Relaxed structures: Cmcm Zr3AlN(001) on Fm-3m Au(111)

3 cells of Zr3AlN(001) on 8 of Au(111), with [3-10] along [2-31]; the film is strained by +0.9% and −0.1% in the plane and −0.1% along its normal. The learned potential PET-MAD placed the film on the substrate, for up to three pairs of terminations. DFT then relaxed up to 6 Å on each side of the interface, with the rest of the substrate held and the rest of the film rigid, and the same atoms of each slab alone.

The interface (9 Al, 40 Au, 9 N and 27 Zr atoms), relaxed in r2SCAN+rVV10:
85
Lattice="-1.4537 7.5535 0 -7.2684 -2.5178 0 0 0 38.4" pbc="T T F"
Au -7.267 -0.842 7.507
Au -4.359 -0.842 7.507
Au -5.813 1.676 7.507
Au -2.906 1.676 7.507
Au -7.267 4.194 7.507
Au -4.359 4.194 7.507
Au -1.452 4.194 7.507
Au -2.906 6.712 7.507
Au -5.814 -0.004 9.935
Au -2.907 -0.004 9.935
Au -7.268 2.514 9.935
Au -4.361 2.514 9.935
Au -1.454 2.514 9.935
Au -5.814 5.032 9.935
Au -2.907 5.032 9.935
Au -1.453 7.55 9.935
Au -5.815 -1.679 12.306
Au -7.268 0.839 12.306
Au -4.361 0.839 12.306
Au -1.454 0.839 12.306
Au -5.815 3.357 12.306
Au -2.907 3.357 12.306
Au -4.361 5.875 12.306
Au -1.454 5.875 12.306
Au -4.363 -0.818 14.622
Au -1.468 4.112 14.618
Au -7.239 4.214 14.559
Au -2.89 6.655 14.605
Au -7.29 -0.831 14.713
Au -5.734 1.661 14.668
Au -4.334 4.145 14.73
Au -2.88 1.661 14.847
Au -7.312 2.541 16.823
Au -2.875 -0.296 16.983
Au -5.917 5.086 16.96
Au -1.461 7.4 16.953
Au -5.93 0.137 17.123
Au -2.747 4.378 17.117
Au -1.589 1.725 18.233
Au -4.893 2.737 18.192
Al -6.584 -1.291 19.208
Al -5.466 4.933 19.43
Zr -2.714 6.348 19.36
Zr -4.172 0.311 19.459
Zr -7.242 1.697 19.458
Al -2.77 3.456 19.491
Zr -1.74 1.239 21.214
Zr -4.764 2.818 21.327
Zr -7.58 4.484 21.356
N -2.522 6.603 21.633
N -3.961 0.713 21.659
N -6.932 2.355 21.651
Zr -6.169 0.244 22.017
Zr -1.834 4.477 22.017
Zr -4.686 6.174 21.963
Al -5.417 -1.846 23.894
Zr -3.728 1.162 23.88
Al -1.105 2.361 23.888
Zr -6.644 2.806 23.903
Al -4.019 4.049 23.893
Zr -2.263 7.038 23.881
Zr -6.173 0.272 25.747
Zr -1.812 4.469 25.747
Zr -4.72 6.147 25.747
N -3.981 0.707 26.13
N -6.889 2.385 26.13
N -2.528 6.582 26.13
Zr -1.794 1.14 26.518
Zr -4.702 2.819 26.518
Zr -7.609 4.497 26.518
Zr -4.261 0.222 28.342
Zr -7.169 1.9 28.342
Zr -2.808 6.097 28.342
Al -6.889 -0.973 28.399
Al -2.528 3.224 28.399
Al -5.435 4.902 28.399
Zr -1.835 1.076 30.215
Zr -4.742 2.754 30.215
Zr -7.65 4.433 30.215
N -4.04 0.616 30.666
N -6.947 2.295 30.666
N -2.586 6.491 30.666
Zr -6.184 0.253 30.892
Zr -1.823 4.45 30.892
Zr -4.731 6.128 30.892

The strained slab of Cmcm Zr3AlN(001) alone (9 Al, 9 N and 27 Zr atoms), relaxed in r2SCAN+rVV10:
45
Lattice="-1.4537 7.5535 0 -7.2684 -2.5178 0 0 0 25.6" pbc="T T F"
Al -6.87 -0.962 6.997
Al -2.509 3.234 6.997
Al -5.418 4.914 6.997
Zr -4.214 0.281 7.225
Zr -7.122 1.959 7.225
Zr -2.761 6.155 7.225
Zr -1.767 1.163 8.928
Zr -4.675 2.842 8.928
Zr -7.582 4.52 8.928
N -3.982 0.683 9.356
N -6.89 2.362 9.356
N -2.529 6.558 9.357
Zr -6.166 0.258 9.732
Zr -1.805 4.454 9.733
Zr -4.713 6.133 9.733
Al -5.459 -1.874 11.578
Zr -3.72 1.137 11.566
Al -1.097 2.323 11.578
Zr -6.628 2.815 11.566
Al -4.005 4.001 11.578
Zr -2.267 7.012 11.566
Zr -6.168 0.256 13.421
Zr -1.807 4.453 13.421
Zr -4.714 6.131 13.421
N -3.976 0.691 13.804
N -6.883 2.369 13.804
N -2.522 6.566 13.804
Zr -1.789 1.124 14.192
Zr -4.696 2.803 14.192
Zr -7.604 4.481 14.192
Zr -4.256 0.206 16.016
Zr -7.163 1.884 16.016
Zr -2.802 6.081 16.016
Al -6.883 -0.989 16.073
Al -2.522 3.208 16.073
Al -5.43 4.886 16.073
Zr -1.829 1.06 17.889
Zr -4.737 2.738 17.889
Zr -7.644 4.417 17.889
N -4.035 0.6 18.34
N -6.942 2.279 18.34
N -2.581 6.475 18.34
Zr -6.179 0.237 18.566
Zr -1.818 4.434 18.566
Zr -4.725 6.112 18.566

The interface (9 Al, 40 Au, 9 N and 27 Zr atoms), relaxed in r2SCAN+rVV10:
85
Lattice="-1.4537 7.5535 0 -7.2684 -2.5178 0 0 0 38.4" pbc="T T F"
Au -7.267 -0.842 7.396
Au -4.359 -0.842 7.396
Au -5.813 1.676 7.396
Au -2.906 1.676 7.396
Au -7.267 4.194 7.396
Au -4.359 4.194 7.396
Au -1.452 4.194 7.396
Au -2.906 6.712 7.396
Au -5.814 -0.004 9.824
Au -2.907 -0.004 9.824
Au -7.268 2.514 9.824
Au -4.361 2.514 9.824
Au -1.454 2.514 9.824
Au -5.814 5.032 9.824
Au -2.907 5.032 9.824
Au -1.453 7.55 9.824
Au -5.815 -1.679 12.195
Au -7.268 0.839 12.195
Au -4.361 0.839 12.195
Au -1.454 0.839 12.195
Au -5.815 3.357 12.195
Au -2.907 3.357 12.195
Au -4.361 5.875 12.195
Au -1.454 5.875 12.195
Au -7.204 -0.855 14.511
Au -2.84 1.632 14.513
Au -1.447 4.277 14.46
Au -4.326 -0.836 14.578
Au -4.342 4.11 14.554
Au -7.309 4.163 14.575
Au -2.966 6.682 14.559
Au -5.822 1.68 14.651
Au -1.233 2.825 16.73
Au -5.846 4.922 16.809
Au -0.361 0.098 16.922
Au -4.083 2.212 16.948
Au -5.783 -0.103 17.019
Au -2.948 4.983 17.007
Au -7.17 2.657 17.522
Au -3.035 -0.29 17.558
Zr -1.867 1.795 19.187
Zr -4.808 3.49 19.258
Zr -7.658 5.127 19.256
N -7.034 -0.379 19.817
N -2.628 3.795 19.811
N -5.556 5.486 19.831
Zr -4.819 0.062 19.9
Zr -3.353 5.93 19.934
Zr -7.743 1.708 20.067
Al -2.628 0.496 21.848
Al -5.53 2.183 21.863
Al -8.426 3.862 21.867
Zr -7.237 -0.852 21.959
Zr -2.938 3.379 21.962
Zr -5.801 5.065 21.965
Zr -4.793 0.094 23.767
Zr -7.703 1.766 23.762
Zr -3.34 5.971 23.763
N -6.984 -0.344 24.179
N -2.623 3.853 24.179
N -5.53 5.531 24.179
Zr -1.909 1.74 24.564
Zr -4.816 3.419 24.564
Zr -7.723 5.097 24.564
Al -1.19 -0.381 26.397
Zr -6.718 0.122 26.417
Al -4.097 1.297 26.397
Al -7.005 2.976 26.397
Zr -2.356 4.319 26.417
Zr -5.264 5.997 26.417
Zr -1.915 1.729 28.258
Zr -4.822 3.408 28.258
Zr -7.73 5.087 28.258
N -6.997 -0.36 28.619
N -2.636 3.837 28.619
N -5.543 5.515 28.619
Zr -4.791 0.105 29.024
Zr -7.698 1.783 29.024
Zr -3.337 5.98 29.024
Zr -7.245 -0.784 30.751
Zr -2.884 3.412 30.751
Zr -5.792 5.091 30.751
Al -2.634 0.486 30.956
Al -5.541 2.164 30.956
Al -8.448 3.843 30.956

The strained slab of Cmcm Zr3AlN(001) alone (9 Al, 9 N and 27 Zr atoms), relaxed in r2SCAN+rVV10:
45
Lattice="-1.4537 7.5535 0 -7.2684 -2.5178 0 0 0 25.6" pbc="T T F"
Zr -1.927 1.72 7.003
Zr -4.834 3.399 7.003
Zr -7.742 5.078 7.003
N -7.036 -0.412 7.248
N -2.675 3.784 7.248
N -5.583 5.463 7.248
Zr -4.833 0.049 7.738
Zr -7.741 1.728 7.738
Zr -3.38 5.924 7.738
Al -2.619 0.525 9.524
Al -5.527 2.204 9.524
Al -8.433 3.882 9.524
Zr -7.262 -0.803 9.561
Zr -2.901 3.393 9.561
Zr -5.809 5.072 9.561
Zr -4.799 0.105 11.395
Zr -7.706 1.784 11.395
Zr -3.345 5.98 11.395
N -6.987 -0.329 11.794
N -2.626 3.867 11.794
N -5.533 5.546 11.794
Zr -1.912 1.755 12.179
Zr -4.819 3.433 12.179
Zr -7.726 5.112 12.179
Al -1.193 -0.367 14.012
Zr -6.721 0.137 14.032
Al -4.101 1.312 14.012
Al -7.008 2.99 14.012
Zr -2.36 4.333 14.032
Zr -5.267 6.012 14.032
Zr -1.918 1.744 15.873
Zr -4.826 3.423 15.873
Zr -7.733 5.101 15.873
N -7 -0.345 16.234
N -2.639 3.851 16.234
N -5.547 5.53 16.234
Zr -4.794 0.119 16.639
Zr -7.702 1.798 16.639
Zr -3.341 5.994 16.639
Zr -7.248 -0.77 18.366
Zr -2.887 3.427 18.366
Zr -5.795 5.105 18.366
Al -2.637 0.5 18.571
Al -5.544 2.179 18.571
Al -8.452 3.858 18.571
